Relaxed point defects in ScSbTe3 (R3m)

Each is one defect in a periodic cell, named by the atoms that it adds and removes. Nearby atoms may have rearranged, and its site needn't be the most stable one. Unless it was free, the lattice is the bulk crystal's, which may come from another functional.

One Sb vacancy (Sb11Sc12Te36), relaxed in r2SCAN+rVV10:
59
Lattice="12.5975 0 0 2.0996 8.4854 10.204 -18.8963 -6.061 10.204" pbc="T T T"
Sc 4.186 0.002 0.041
Sc 8.418 -0.009 0.046
Sc -0.001 0 0.067
Te -4.171 -2.409 4.609
Te 4.18 -2.402 4.611
Te -2.049 1.17 4.643
Te 6.293 1.225 4.578
Te 0.006 -2.368 4.677
Te 2.045 1.186 4.662
Sb -4.105 0.047 6.222
Sb 4.112 0.057 6.228
Sb 2.079 3.519 6.24
Sb 10.522 3.499 6.231
Sb 6.296 3.633 6.224
Sb -10.58 -3.554 6.261
Sb -6.296 -3.592 6.334
Sb -2.003 -3.557 6.266
Te -12.599 -4.857 8.461
Te -8.374 -4.873 8.49
Te -4.228 -4.856 8.496
Te -6.304 -1.24 8.504
Te -2.138 -1.231 8.475
Te 2.136 -1.247 8.468
Te -4.21 2.428 8.454
Te 4.205 2.424 8.455
Te -0.007 2.453 8.46
Te 2.098 6.082 8.499
Te 6.29 6.069 8.461
Te 10.5 6.082 8.482
Sc -12.595 -2.412 10.185
Sc -8.413 -2.418 10.239
Sc -4.187 -2.408 10.239
Sc -6.296 1.201 10.235
Sc -2.093 1.212 10.196
Sc 2.09 1.207 10.182
Sc 0.007 4.817 10.233
Sc 4.192 4.857 10.241
Sc 8.406 4.851 10.235
Te 0.006 0.006 11.741
Te -14.67 -3.631 11.77
Te -10.524 -3.631 11.772
Te -6.297 -3.624 11.81
Te -8.406 0.02 11.777
Te -4.188 0.024 11.786
Te -6.293 3.632 11.763
Te -2.107 3.625 11.78
Te 2.116 3.61 11.772
Te -0.003 7.258 11.809
Te 4.213 7.265 11.806
Te 8.398 7.276 11.775
Te -6.297 -1.265 14.794
Te -14.703 -1.188 14.796
Te -10.495 -1.216 14.777
Te -8.381 2.394 14.814
Te -4.206 2.437 14.838
Te -0.001 2.416 14.816
Sb -10.486 1.193 16.459
Sb -6.308 1.186 16.51
Sb -2.093 1.215 16.498
